Relaxed point defects in N3Sc4Al (Cmcm)

Each is one defect in a periodic cell, named by the atoms that it adds and removes. Nearby atoms may have rearranged, and its site needn't be the most stable one. Unless it was free, the lattice is the bulk crystal's, which may come from another functional.

One Sc vacancy (Al12N36Sc47, net moment 3.8 μB), relaxed in r2SCAN:
95
Lattice="3.201 0 -8.9375 -12.8041 0 8.9375 20.8066 15.0782 -4.4687" pbc="T T T"
Sc 20.859 13.069 -12.283
Sc 12.801 8.306 -10.056
N 14.406 9.995 -10.074
Sc 16.007 11.405 -10.102
Al 19.187 14.383 -10.055
Sc 11.204 6.787 -7.817
N 9.605 8.347 -7.815
N 12.804 8.354 -7.82
Sc 11.209 9.928 -7.819
Sc 14.399 9.928 -7.821
N 12.804 11.577 -7.82
N 16.001 11.581 -7.818
Sc 14.392 13.099 -7.767
Sc 17.606 13.1 -7.82
Sc 3.201 2.002 -5.575
N 4.804 3.51 -5.585
Sc 6.402 5.169 -5.586
N 8.003 6.739 -5.588
Sc 6.402 8.296 -5.592
Sc 9.6 8.303 -5.585
N 8.001 9.957 -5.592
N 11.202 9.995 -5.566
N 14.407 9.96 -5.594
Sc 16.008 11.38 -5.584
Al 12.677 14.399 -5.582
Al 16.024 14.383 -5.585
Al 19.314 14.395 -5.588
Sc 9.601 11.405 -5.539
Sc 12.803 11.405 -5.534
Al -1.615 0.682 -3.36
Al 1.601 0.697 -3.352
Sc 1.601 3.693 -3.352
N 6.402 5.119 -3.352
Sc 4.8 6.77 -3.351
Sc 8.004 6.77 -3.352
N 3.198 8.336 -3.352
N 6.402 8.322 -3.352
N 9.606 8.336 -3.351
Sc 4.808 9.894 -3.351
Sc 7.996 9.894 -3.352
Sc 11.204 9.948 -3.352
N 9.471 11.484 -3.352
N 12.936 11.484 -3.351
N 6.402 11.576 -3.352
Sc 14.352 13.069 -3.357
Sc 4.802 3.683 -3.346
N 3.203 5.124 -3.35
Sc 9.604 11.405 -1.169
Sc -3.194 1.969 -1.117
Sc 0 2.002 -1.128
N -1.603 3.51 -1.118
N 1.602 3.513 -1.116
N 4.802 3.499 -1.112
Sc 0 5.179 -1.119
Sc 3.201 5.171 -1.117
Sc 6.402 5.169 -1.117
N 1.6 6.746 -1.115
N 4.801 6.739 -1.115
N 8.004 6.741 -1.115
Sc 3.204 8.303 -1.118
Sc 6.402 8.296 -1.111
N 4.803 9.957 -1.111
N 8.001 9.96 -1.109
Sc 6.399 11.38 -1.119
Al 9.73 14.399 -1.121
Al 12.697 14.395 -1.115
Al -7.992 0.704 1.118
Al -4.802 0.666 1.117
Al -1.611 0.704 1.116
Sc -4.802 3.679 1.117
Sc -1.598 3.699 1.118
Sc 1.598 3.699 1.117
N -3.203 5.118 1.117
N 0 5.128 1.117
N 3.203 5.118 1.117
Sc 1.6 6.787 1.114
Sc 4.802 6.778 1.117
N 3.199 8.347 1.112
Sc 4.802 9.918 1.117
N 6.406 11.581 1.115
Sc 8.015 13.099 1.064
N -4.802 3.499 3.347
N -1.6 6.746 3.349
N 1.599 6.741 3.35
Sc -6.409 1.969 3.351
Sc -3.195 1.963 3.356
N -1.602 3.513 3.35
Sc -3.201 5.171 3.351
Sc 0 5.179 3.353
Sc 0.003 8.306 3.353
Al -7.988 0.682 5.595
Sc -4.802 3.683 5.58
N -3.203 5.124 5.584
Sc -1.601 6.788 5.586
Sc -9.609 1.963 7.816
